Relaxed structures from a DFT study of one Kr atom in amorphous silicon oxycarbide with 9% C and no H (modelled as Si42C10O64)

They can include metastable forms, forms that only their symmetry keeps from distorting, and reference structures, such as a clean host or a free molecule. Many lattices were held, and may come from another functional. Learned potentials proposed many of the starting structures, and made any amorphous part.

A cell of the film with one added Kr (10 C, 1 Kr, 64 O and 42 Si atoms), relaxed in r2SCAN+rVV10:
117
Lattice="11.7218 -0.2661 -0.0354 -0.2665 11.6506 -0.3247 -0.0356 -0.3248 11.7668" pbc="T T T"
Si 9.353 10.224 -0.097
O 9.818 6.528 0.372
O 7.285 6.297 0.955
Si 1.51 8.631 0.976
Si 8.927 3.231 1.149
O 10.066 2.073 1.245
O 1.434 10.179 1.415
Si 6.421 1.6 1.526
O 2.933 8.017 1.532
O 9.272 10.074 1.52
Si 1.698 0.119 1.571
Si 8.806 6.259 1.641
O 0.252 7.919 1.705
O 7.519 2.735 1.757
O 6.989 0.215 2.124
O 0.347 0.824 2.101
O 2.886 0.799 2.366
Si 11.119 1.773 2.414
O 5.116 2.018 2.371
C 9.217 4.585 2.447
O 0.079 3.5 2.8
C 9.253 7.529 2.913
Si 8.691 9.403 2.891
Si 11.131 7.41 3.037
O 7.057 9.673 2.995
Si 3.324 8.007 3.109
Si 6.277 11.1 3.161
Si 4.145 1.099 3.293
O 4.65 11.323 3.253
Si 10.881 4.432 3.423
O 11.551 5.9 3.539
O 10.156 1.316 3.625
O 4.806 8.418 3.622
O 2.952 6.577 3.768
O 2.444 9.148 3.775
O 6.858 7.026 3.916
Si 8.49 3.978 4.194
O -0.119 8.77 4.163
O 9.239 10.265 4.163
O 1.121 11.203 4.299
O 7.639 2.599 4.363
Si 8.386 6.832 4.457
O 3.727 1.962 4.611
Si 1.184 9.607 4.602
Si 5.724 7.777 4.796
O 7.019 0.131 4.885
C 10.181 3.742 5.008
Si 10.461 1.957 5.091
O 2.833 4.508 5.273
Si 3.125 6.106 5.322
O 0.309 1.859 5.372
O 5.341 3.911 5.362
C 8.02 5.266 5.502
O 9 7.912 5.487
Si 7.598 1.476 5.556
Si 3.852 3.267 5.574
Si 9.399 10.894 5.657
Si 0.765 0.388 5.846
C 4.859 6.605 5.905
O 6.549 8.716 5.888
O 10.979 10.853 6.01
Si 6.099 5.169 6.104
C 9.281 1.045 6.189
O 1.446 9.438 6.177
O 2.058 6.905 6.297
Si 9.57 4.523 6.585
Si 8.033 8.565 6.599
O 6.678 2.082 6.756
O 8.602 10.053 6.819
O 1.732 0.579 7.106
O 3.54 2.866 7.114
Si 2.029 8.319 7.159
O 10.864 5.237 7.377
O 3.6 8.634 7.521
Si 4.596 7.356 7.599
O 8.233 7.458 7.785
Si 9.69 1.636 7.893
C 6.259 4.854 7.946
Si 7.041 3.132 7.965
C 8.897 3.36 7.979
O 11.327 1.565 8.086
O 1.348 4.068 8.052
O 3.779 6.211 8.442
Si 0.982 1.002 8.478
Si 2.689 3.226 8.458
O 5.951 7.543 8.49
O 1.122 8.402 8.49
Si 0.149 4.996 8.631
Si 7.209 6.428 8.561
O 0.427 11.316 9.021
O 9.092 0.746 9.122
O 2.075 1.936 9.224
Si 4.762 5.138 9.16
O 6.473 2.36 9.287
O 3.773 3.896 9.477
O 1.007 6.081 9.456
Si 9.206 4.037 9.723
O 10.842 4.167 9.751
Si 0.622 7.599 9.801
O 10.728 7.346 9.92
C 8.187 5.759 10.025
O 5.392 5.879 10.506
Si 9.465 0.986 10.708
Si 6.862 2.475 10.846
Si 9.386 7.009 10.761
Si 0.295 -0.134 10.898
O 11.09 0.933 10.855
C 8.708 2.708 11.029
O 1.367 8.111 11.143
O 8.726 8.49 11.072
O 10.88 10.027 11.175
Si 6.771 5.402 11.262
Kr 5.032 9.467 11.28
O 8.878 -0.368 11.471
O 6.322 3.859 11.484
O 1.659 0.078 11.74
O 6.189 1.244 11.674
